Relaxed crystal structures

ErRhIn (P-62m), relaxed in PBE:
{"group": "P-62m", "cell": {"a": 7.527, "c": 3.865}, "sites": [["Er", "3f", 0.405, 0, 0], ["Rh", "1a", 0, 0, 0], ["Rh", "2d", "1/3", "2/3", 0.5], ["In", "3g", 0.7404, 0, 0.5]]}

Er2RhGe2 (C2/m), relaxed in PBE:
{"group": "C2/m", "cell": {"a": 10.433, "b": 4.281, "c": 10.208, "beta": 116.98}, "sites": [["Er", "4i", 0.0075, 0, 0.3301], ["Er", "4i", 0.1875, 0, 0.1158], ["Rh", "4i", 0.2732, 0, 0.6576], ["Ge", "4i", 0.3559, 0, 0.4417], ["Ge", "4i", 0.4779, 0, 0.1165]]}

Lu3Rh2In4 (P-6), relaxed in PBE:
{"group": "P-6", "cell": {"a": 7.856, "c": 3.702}, "sites": [["Lu", "3k", 0.2961, 0.2536, 0.5], ["In", "3j", 0.0722, 0.4073, 0], ["In", "1e", "2/3", "1/3", 0], ["Rh", "1d", "1/3", "2/3", 0.5], ["Rh", "1a", 0, 0, 0]]}

Lu2RhZn (Fm-3m), relaxed in PBE:
{"group": "Fm-3m", "cell": {"a": 6.844}, "sites": [["Lu", "8c", 0.25, 0.25, 0.25], ["Rh", "4a", 0, 0, 0], ["Zn", "4b", 0.5, 0.5, 0.5]]}

LaRhTl2 (Cmcm), relaxed in PBE:
{"group": "Cmcm", "cell": {"a": 4.512, "b": 10.221, "c": 8.628}, "sites": [["La", "4c", 0, 0.0615, 0.25], ["Rh", "4c", 0, 0.7943, 0.25], ["Tl", "8f", 0, 0.3522, 0.0481]]}

TbRhSn2 (Cmcm), relaxed in PBE:
{"group": "Cmcm", "cell": {"a": 4.448, "b": 10.954, "c": 7.3}, "sites": [["Tb", "4c", 0, 0.0718, 0.25], ["Rh", "4c", 0, 0.802, 0.25], ["Sn", "8f", 0, 0.3597, 0.0416]]}

Lu2RhAl2 (Immm), relaxed in PBE:
{"group": "Immm", "cell": {"a": 9.021, "b": 5.235, "c": 4.316}, "sites": [["Lu", "4f", 0.1964, 0.5, 0], ["Rh", "2a", 0, 0, 0], ["Al", "4h", 0, 0.2507, 0.5]]}

Lu2CoAl2 (Immm), relaxed in PBE:
{"group": "Immm", "cell": {"a": 9.018, "b": 5.211, "c": 4.177}, "sites": [["Lu", "4f", 0.1971, 0.5, 0], ["Co", "2a", 0, 0, 0], ["Al", "4h", 0, 0.2461, 0.5]]}

Lu3Rh2In3Sn (P-6), relaxed in PBE:
{"group": "P-6", "cell": {"a": 7.828, "c": 3.745}, "sites": [["Lu", "3k", 0.2982, 0.2505, 0.5], ["In", "3j", 0.0801, 0.4071, 0], ["Sn", "1e", "2/3", "1/3", 0], ["Rh", "1d", "1/3", "2/3", 0.5], ["Rh", "1a", 0, 0, 0]]}

Hf2MnRh (Fm-3m), relaxed in PBE:
{"group": "Fm-3m", "cell": {"a": 6.43}, "sites": [["Hf", "8c", 0.25, 0.25, 0.25], ["Rh", "4a", 0, 0, 0], ["Mn", "4b", 0.5, 0.5, 0.5]]}

La2RhGe2 (C2/m), relaxed in PBE:
{"group": "C2/m", "cell": {"a": 11.271, "b": 4.329, "c": 11.619, "beta": 120.35}, "sites": [["La", "4i", 0.0632, 0, 0.3556], ["La", "4i", 0.2053, 0, 0.1096], ["Rh", "4i", 0.2503, 0, 0.694], ["Ge", "4i", 0.3722, 0, 0.4185], ["Ge", "4i", 0.4973, 0, 0.1132]]}

Pr2RhGe2 (C2/m), relaxed in PBE:
{"group": "C2/m", "cell": {"a": 11.026, "b": 4.409, "c": 10.748, "beta": 117.67}, "sites": [["Pr", "4i", 0.0064, 0, 0.3305], ["Pr", "4i", 0.1908, 0, 0.1169], ["Rh", "4i", 0.2725, 0, 0.6572], ["Ge", "4i", 0.3462, 0, 0.4444], ["Ge", "4i", 0.4875, 0, 0.1179]]}

Tm3Rh2In4 (P-6), relaxed in PBE:
{"group": "P-6", "cell": {"a": 7.85, "c": 3.744}, "sites": [["Tm", "3k", 0.2971, 0.2528, 0.5], ["In", "3j", 0.0739, 0.4083, 0], ["In", "1e", "2/3", "1/3", 0], ["Rh", "1d", "1/3", "2/3", 0.5], ["Rh", "1a", 0, 0, 0]]}

LaRhPb2 (Cmcm), relaxed in PBE:
{"group": "Cmcm", "cell": {"a": 4.775, "b": 11.431, "c": 7.568}, "sites": [["La", "4c", 0, 0.0683, 0.25], ["Rh", "4c", 0, 0.8228, 0.25], ["Pb", "8f", 0, 0.3555, 0.0391]]}
